Relaxed structures: P63mc MgTe(10-10) on Pca21 HfO2(100)

3 cells of MgTe(10-10) on 4 of HfO2(100), with [0001] along [011]; the film is strained by +4.0% and −4.4% in the plane and −0.1% along its normal. The learned potential PET-MAD placed the film on the substrate, for up to three pairs of terminations. DFT then relaxed up to 6 Å on each side of the interface, with the rest of the substrate held and the rest of the film rigid, and the same atoms of each slab alone.

The strained slab of P63mc MgTe(10-10) alone (30 Mg and 30 Te atoms), relaxed in r2SCAN+rVV10:
60
Lattice="5.0147 5.0371 0 -10.0294 10.0742 0 0 0 30.72" pbc="T T F"
Te 2.209 2.463 6.638
Te -1.133 5.822 6.639
Te -4.477 9.178 6.638
Mg 0.443 0.681 7.482
Mg -2.901 4.038 7.478
Mg -6.246 7.396 7.48
Mg 0.91 4.514 8.022
Mg -2.434 7.872 8.022
Mg -5.776 11.23 8.022
Te 2.909 6.522 8.157
Te -0.435 9.88 8.157
Te -3.778 13.238 8.159
Mg -1.535 2.06 10.839
Te 0.408 4.019 10.778
Mg -4.878 5.418 10.838
Te -2.935 7.377 10.778
Mg -8.221 8.777 10.839
Te -6.278 10.735 10.778
Te 4.56 4.828 12.042
Te 1.217 8.186 12.042
Te -2.126 11.544 12.042
Mg 2.612 2.871 12.074
Mg -0.731 6.229 12.074
Mg -4.074 9.588 12.074
Mg 0.109 0.352 14.711
Te 2.052 2.313 14.743
Mg -3.235 3.71 14.711
Te -1.291 5.671 14.743
Mg -6.578 7.069 14.711
Te -4.634 9.03 14.743
Mg 0.941 4.55 16.013
Te 2.888 6.507 15.981
Mg -2.402 7.909 16.013
Te -0.455 9.865 15.981
Mg -5.745 11.267 16.013
Te -3.798 13.223 15.981
Mg -1.563 2.031 18.65
Mg -4.906 5.389 18.65
Mg -8.249 8.748 18.65
Te 0.38 3.992 18.681
Te -2.963 7.351 18.681
Te -6.306 10.709 18.681
Mg 2.641 2.9 19.886
Te 4.587 4.855 19.945
Mg -0.702 6.258 19.886
Te 1.244 8.213 19.945
Mg -4.045 9.616 19.886
Te -2.099 11.571 19.945
Te 2.067 2.333 22.568
Te -1.276 5.691 22.568
Te -4.619 9.049 22.568
Mg 0.075 0.321 22.696
Mg -3.268 3.679 22.696
Mg -6.611 7.037 22.696
Mg 1.271 4.886 23.25
Mg -2.072 8.244 23.25
Mg -5.415 11.602 23.25
Te 3.045 6.666 24.082
Te -0.299 10.024 24.082
Te -3.642 13.382 24.082
